Relaxed point defects in TaNbC (Pca21)

Each is one defect in a periodic cell, named by the atoms that it adds and removes. Nearby atoms may have rearranged, and its site needn't be the most stable one. Unless it was free, the lattice is the bulk crystal's, which may come from another functional.

One C vacancy (C15Nb16Ta16), relaxed in r2SCAN:
47
Lattice="-6.2504 4.9378 -5.4079 -6.2504 4.9378 5.4079 6.2504 4.9378 5.4079" pbc="T T T"
Ta -5.434 4.968 -2.291
C -3.933 3.721 -1.354
C -7.045 6.162 -1.367
Nb -2.328 2.487 -0.416
Nb -8.563 7.434 -0.424
Nb -5.44 7.388 -0.44
Nb -2.322 7.431 -0.431
Ta -0.827 4.889 0.407
Ta -3.938 4.963 0.427
Ta -7.059 9.848 0.419
Ta -0.808 9.844 0.421
Ta -10.183 9.9 0.412
Ta -3.936 9.899 0.422
C -2.311 6.159 1.343
C -5.445 8.655 1.353
C 0.807 8.654 1.351
C -8.571 11.091 1.352
C -2.31 11.098 1.358
Nb 2.356 2.442 2.258
Nb -0.824 2.516 2.3
Nb -7.06 7.436 2.284
Nb -3.932 7.385 2.283
Nb -0.808 7.445 2.282
Nb 2.317 7.384 2.29
Ta -2.321 4.923 3.117
Ta -5.448 4.963 3.125
Ta 0.787 4.979 3.134
Ta -8.56 9.849 3.127
Ta -2.319 9.85 3.133
Ta -5.437 9.893 3.147
C 2.314 3.721 4.039
C -0.806 6.161 4.048
C -3.932 3.715 4.054
C -7.058 6.16 4.061
C -3.934 8.65 4.073
C -7.044 11.092 4.07
Nb -5.462 7.364 4.976
Nb -2.323 7.437 4.994
Nb 0.799 7.383 4.986
Nb -5.436 12.318 4.993
Ta -0.806 9.86 5.824
Ta -3.902 9.899 5.858
C 0.798 8.655 6.759
C -2.325 11.102 6.758
Nb -0.802 7.424 7.697
Nb 2.316 7.384 7.684
Ta -2.323 9.845 8.527
